Relaxed structures: La2Pd3InSi4

In La2Pd3InSi4, one Pd atom in 12 (5-fold site) was replaced by Cu or Ag. All runs used one cell of 40 atoms, in which the atoms and the lattice relaxed.

La2Pd3InSi4 (P-4m2), relaxed in r2SCAN:
{"group": "P-4m2", "cell": {"a": 4.293, "c": 10.401}, "sites": [["In", "1b", 0.5, 0.5, 0], ["La", "2g", 0, 0.5, 0.2637], ["Pd", "1a", 0, 0, 0], ["Pd", "2g", 0, 0.5, 0.614], ["Si", "1c", 0.5, 0.5, 0.5], ["Si", "1d", 0, 0, 0.5], ["Si", "2g", 0, 0.5, 0.8491]]}

La2Pd3InSi4 (P-4m2), relaxed in PBEsol:
{"group": "P-4m2", "cell": {"a": 4.258, "c": 10.29}, "sites": [["In", "1b", 0.5, 0.5, 0], ["La", "2g", 0, 0.5, 0.2631], ["Pd", "1a", 0, 0, 0], ["Pd", "2g", 0, 0.5, 0.6144], ["Si", "1c", 0.5, 0.5, 0.5], ["Si", "1d", 0, 0, 0.5], ["Si", "2g", 0, 0.5, 0.8489]]}

La2Pd3InSi4 (P-4m2), relaxed in HSE06:
{"group": "P-4m2", "cell": {"a": 4.28, "c": 10.373}, "sites": [["In", "1b", 0.5, 0.5, 0], ["La", "2g", 0, 0.5, 0.2642], ["Pd", "1a", 0, 0, 0], ["Pd", "2g", 0, 0.5, 0.6129], ["Si", "1c", 0.5, 0.5, 0.5], ["Si", "1d", 0, 0, 0.5], ["Si", "2g", 0, 0.5, 0.8481]]}

Cu substituting for Pd (5-fold site) in La2Pd3InSi4 (P-4m2), 1 in 12, relaxed in r2SCAN:
40
Lattice="0 8.5671 0 -8.5621 0 0 4.281 4.2836 10.4087" pbc="T T T"
In -6.432 6.425 0.006
In -2.13 6.425 0.006
Si -6.419 4.28 1.574
Si -2.144 4.28 1.574
Si -6.419 8.571 1.574
Si -2.144 8.571 1.574
La -4.281 2.142 2.747
La 0 2.142 2.687
La -4.281 6.425 2.74
La 0 6.425 2.75
Pd -6.438 4.268 4.022
Pd -2.124 4.268 4.022
Pd -6.438 8.583 4.022
Pd -2.124 8.583 4.022
Si 0 4.218 5.242
Si -4.281 4.295 5.195
Si -6.411 6.425 5.194
Si -2.151 6.425 5.194
Si -4.281 8.555 5.195
Si 0 8.632 5.242
Si -2.07 10.709 5.238
Si 2.07 10.709 5.238
Pd -4.281 6.425 6.394
Pd 0 6.425 6.374
Pd -4.281 10.709 6.368
Cu 0 10.709 6.494
La -2.128 4.268 7.645
La 2.128 4.268 7.645
La -2.128 8.583 7.645
La 2.128 8.583 7.645
Si -4.281 6.425 8.833
Si 0 6.425 8.824
Si -4.281 10.709 8.828
Si 0 10.709 8.855
Pd -4.281 4.282 10.392
Pd 0 4.284 10.403
In -2.132 6.425 10.397
In 2.132 6.425 10.397
Pd -4.281 8.568 10.392
Pd 0 8.567 10.403

Cu substituting for Pd (5-fold site) in La2Pd3InSi4 (P-4m2), 1 in 12, relaxed in PBEsol:
40
Lattice="0 8.4974 0 -8.4929 0 0 4.2464 4.2487 10.294" pbc="T T T"
In -6.379 6.373 0.005
In -2.114 6.373 0.005
Si -6.367 4.245 1.559
Si -2.126 4.245 1.559
Si -6.367 8.501 1.559
Si -2.126 8.501 1.559
La -4.246 2.124 2.712
La 0 2.124 2.663
La -4.246 6.373 2.705
La 0 6.373 2.714
Pd -6.386 4.233 3.973
Pd -2.107 4.233 3.973
Pd -6.386 8.513 3.973
Pd -2.107 8.513 3.973
Si -4.246 4.258 5.137
Si -6.362 6.373 5.135
Si -2.131 6.373 5.135
Si -4.246 8.489 5.137
Si 0 4.189 5.185
Si 0 8.557 5.185
Si -2.06 10.622 5.181
Si 2.06 10.622 5.181
Pd -4.246 6.373 6.326
Pd 0 6.373 6.31
Pd -4.246 10.622 6.306
Cu 0 10.622 6.419
La -2.11 4.233 7.567
La 2.11 4.233 7.567
La -2.11 8.513 7.567
La 2.11 8.513 7.567
Si -4.246 6.373 8.731
Si 0 6.373 8.725
Si -4.246 10.622 8.728
Si 0 10.622 8.751
Pd -4.246 4.248 10.28
Pd 0 4.249 10.287
In -2.117 6.373 10.283
In 2.117 6.373 10.283
Pd -4.246 8.498 10.28
Pd 0 8.498 10.287

Cu substituting for Pd (5-fold site) in La2Pd3InSi4 (P-4m2), 1 in 12, relaxed in HSE06:
40
Lattice="0 8.5454 0 -8.5398 0 0 4.2699 4.2727 10.3788" pbc="T T T"
In -6.42 6.409 0.009
In -2.12 6.409 0.009
Si -6.402 4.268 1.58
Si -2.137 4.268 1.58
Si -6.402 8.55 1.58
Si -2.137 8.55 1.58
La -4.27 2.136 2.741
La 0 2.136 2.688
La -4.27 6.409 2.737
La 0 6.409 2.742
Pd -6.422 4.257 4.021
Pd -2.118 4.257 4.021
Pd -6.422 8.561 4.021
Pd -2.118 8.561 4.021
Si 0 4.221 5.224
Si -4.27 4.282 5.177
Si -6.396 6.409 5.177
Si -2.144 6.409 5.177
Si -4.27 8.537 5.177
Si 0 8.597 5.224
Si -2.079 10.682 5.219
Si 2.079 10.682 5.219
Pd 0 6.409 6.347
Pd -4.27 10.682 6.341
Pd -4.27 6.409 6.36
Cu 0 10.682 6.481
La -2.12 4.256 7.615
La 2.12 4.256 7.615
La -2.12 8.562 7.615
La 2.12 8.562 7.615
Si -4.27 6.409 8.791
Si 0 6.409 8.793
Si -4.27 10.682 8.793
Si 0 10.682 8.841
Pd -4.27 4.275 10.361
Pd 0 4.275 10.374
In -2.13 6.409 10.367
In 2.13 6.409 10.367
Pd -4.27 8.543 10.361
Pd 0 8.543 10.374

Ag substituting for Pd (5-fold site) in La2Pd3InSi4 (P-4m2), 1 in 12, relaxed in r2SCAN:
40
Lattice="0 8.5962 0 -8.5987 0 0 4.2994 4.2981 10.444" pbc="T T T"
Pd -4.299 0.014 0.008
Pd -4.299 4.285 0.008
In -6.479 6.447 0.018
In -2.119 6.447 0.018
Si -6.449 4.292 1.578
Si -2.149 4.292 1.578
Si -6.449 8.602 1.578
Si -2.149 8.602 1.578
La -4.299 2.149 2.726
La -4.299 6.447 2.743
La 0 6.447 2.731
La 0 2.149 2.75
Pd -6.451 4.298 4.022
Pd -2.147 4.298 4.022
Pd -6.451 8.596 4.022
Pd -2.147 8.596 4.022
Si -6.379 2.149 5.194
Si -2.22 2.149 5.194
Si -4.299 4.29 5.211
Si 0 4.373 5.2
Si -2.141 6.447 5.215
Si 2.141 6.447 5.215
Si 0 8.521 5.2
Si -4.299 8.604 5.211
Pd -4.299 6.447 6.395
Pd 0 6.447 6.449
Pd -4.299 10.745 6.436
Ag 0 10.745 6.485
La -2.153 4.301 7.684
La 2.153 4.301 7.684
La -2.153 8.593 7.684
La 2.153 8.593 7.684
Si -4.299 6.447 8.845
Si 0 6.447 8.89
Si -4.299 10.745 8.871
Si 0 10.745 8.981
Pd -4.299 4.303 10.437
In -2.166 6.447 10.439
In 2.166 6.447 10.439
Pd -4.299 8.592 10.437

Ag substituting for Pd (5-fold site) in La2Pd3InSi4 (P-4m2), 1 in 12, relaxed in PBEsol:
40
Lattice="0 8.5239 0 -8.5262 0 0 4.2631 4.2619 10.3304" pbc="T T T"
Pd -4.263 0.012 0.008
Pd -4.263 4.25 0.008
In -6.427 6.393 0.017
In -2.1 6.393 0.017
Si -6.394 4.256 1.562
Si -2.132 4.256 1.562
Si -6.394 8.53 1.562
Si -2.132 8.53 1.562
La -4.263 2.131 2.696
La 0 2.131 2.714
La -4.263 6.393 2.708
La 0 6.393 2.701
Pd -6.397 4.262 3.974
Pd -2.129 4.262 3.974
Pd -6.397 8.524 3.974
Pd -2.129 8.524 3.974
Si -6.337 2.131 5.138
Si -2.189 2.131 5.138
Si 0 4.324 5.143
Si 0 8.462 5.143
Si -4.263 4.258 5.155
Si -2.126 6.393 5.159
Si 2.126 6.393 5.159
Si -4.263 8.528 5.155
Pd -4.263 6.393 6.335
Pd 0 6.393 6.377
Pd -4.263 10.655 6.365
Ag 0 10.655 6.418
La -2.135 4.264 7.607
La 2.135 4.264 7.607
La -2.135 8.521 7.607
La 2.135 8.521 7.607
Si -4.263 6.393 8.75
Si 0 6.393 8.787
Si -4.263 10.655 8.768
Si 0 10.655 8.878
Pd -4.263 4.267 10.324
In -2.145 6.393 10.325
In 2.145 6.393 10.325
Pd -4.263 8.518 10.324

Ag substituting for Pd (5-fold site) in La2Pd3InSi4 (P-4m2), 1 in 12, relaxed in HSE06:
40
Lattice="0 8.5737 0 -8.5751 0 0 4.2876 4.2869 10.4094" pbc="T T T"
Pd -4.288 0.014 0.008
Pd -4.288 4.273 0.008
In -6.466 6.43 0.02
In -2.11 6.43 0.02
Si -6.431 4.28 1.582
Si -2.145 4.28 1.582
Si -6.431 8.58 1.582
Si -2.145 8.58 1.582
La -4.288 2.143 2.724
La 0 2.143 2.742
La -4.288 6.43 2.737
La 0 6.43 2.73
Pd -6.434 4.286 4.021
Pd -2.141 4.286 4.021
Pd -6.434 8.574 4.021
Pd -2.141 8.574 4.021
Si -6.364 2.143 5.175
Si -2.211 2.143 5.175
Si -4.288 4.281 5.192
Si 0 4.359 5.182
Si -2.138 6.43 5.196
Si 2.138 6.43 5.196
Si 0 8.502 5.182
Si -4.288 8.58 5.192
Pd -4.288 6.43 6.362
Pd 0 6.43 6.413
Pd -4.288 10.717 6.4
Ag 0 10.717 6.465
La -2.147 4.289 7.651
La 2.147 4.289 7.651
La -2.147 8.571 7.651
La 2.147 8.571 7.651
Si -4.288 6.43 8.807
Si 0 6.43 8.849
Si -4.288 10.717 8.83
Si 0 10.717 8.952
Pd -4.288 4.292 10.402
In -2.158 6.43 10.405
In 2.158 6.43 10.405
Pd -4.288 8.568 10.402
